Relaxed structures from a DFT study of cleavage through a sheet of Mo on Co sites in the (0001) plane of Co (P63/mmc); 4.78 Mo per nm² or 1 per 4 primitive cells of the plane, neutral cell, cut between atomic planes 1.98 Å apart

They can include metastable forms, forms that only their symmetry keeps from distorting, and reference structures, such as a clean host or a free molecule. Many lattices were held, and may come from another functional. Learned potentials proposed many of the starting structures, and made any amorphous part.

A slab (31 Co and 1 Mo atoms, net moment 47 μB), relaxed in PBEsol with the first 8 atoms held:
32
Lattice="4.9146 0 0 2.4573 4.2562 0 0 0 26.4" pbc="T T F"
Co 1.228 0.709 12.203
Co 3.686 0.709 12.203
Co 2.457 2.837 12.203
Co 4.914 2.837 12.203
Co 2.457 1.419 14.188
Co 4.914 1.419 14.188
Co 3.686 3.547 14.188
Co 6.143 3.547 14.188
Co 2.457 1.419 6.295
Co 4.914 1.419 6.295
Co 3.686 3.547 6.294
Co 6.143 3.547 6.295
Co 1.228 0.709 8.223
Co 3.686 0.709 8.222
Co 2.457 2.837 8.223
Co 4.914 2.837 8.223
Co 2.457 1.419 10.235
Co 4.914 1.419 10.235
Co 3.686 3.547 10.231
Co 6.143 3.547 10.235
Co 1.228 0.707 16.157
Co 3.686 0.709 16.164
Co 2.459 2.839 16.157
Co 4.912 2.839 16.157
Co 2.449 1.423 18.149
Co 4.923 1.423 18.149
Co 6.143 3.537 18.149
Co 3.686 3.547 18.18
Co 1.228 0.705 20.106
Co 2.461 2.839 20.106
Co 4.911 2.839 20.106
Mo 3.686 0.709 20.184

A periodic cell of the crystal with a sheet of the guest (Co31Mo, net moment 45.6 μB), relaxed in PBEsol with its height free:
{"group": "P-6m2", "cell": {"a": 4.915, "c": 15.949}, "sites": [["Co", "1c", "1/3", "2/3", 0], ["Co", "2h", "1/3", "2/3", 0.2497], ["Co", "2i", "2/3", "1/3", 0.1246], ["Co", "2i", "2/3", "1/3", 0.3757], ["Co", "3j", 0.333, 0.1665, 0], ["Co", "3k", 0.3327, 0.1664, 0.5], ["Co", "6n", 0.1643, 0.3286, 0.3721], ["Co", "6n", 0.1665, 0.3329, 0.1244], ["Co", "6n", 0.3348, 0.1674, 0.2484], ["Mo", "1d", "1/3", "2/3", 0.5]]}
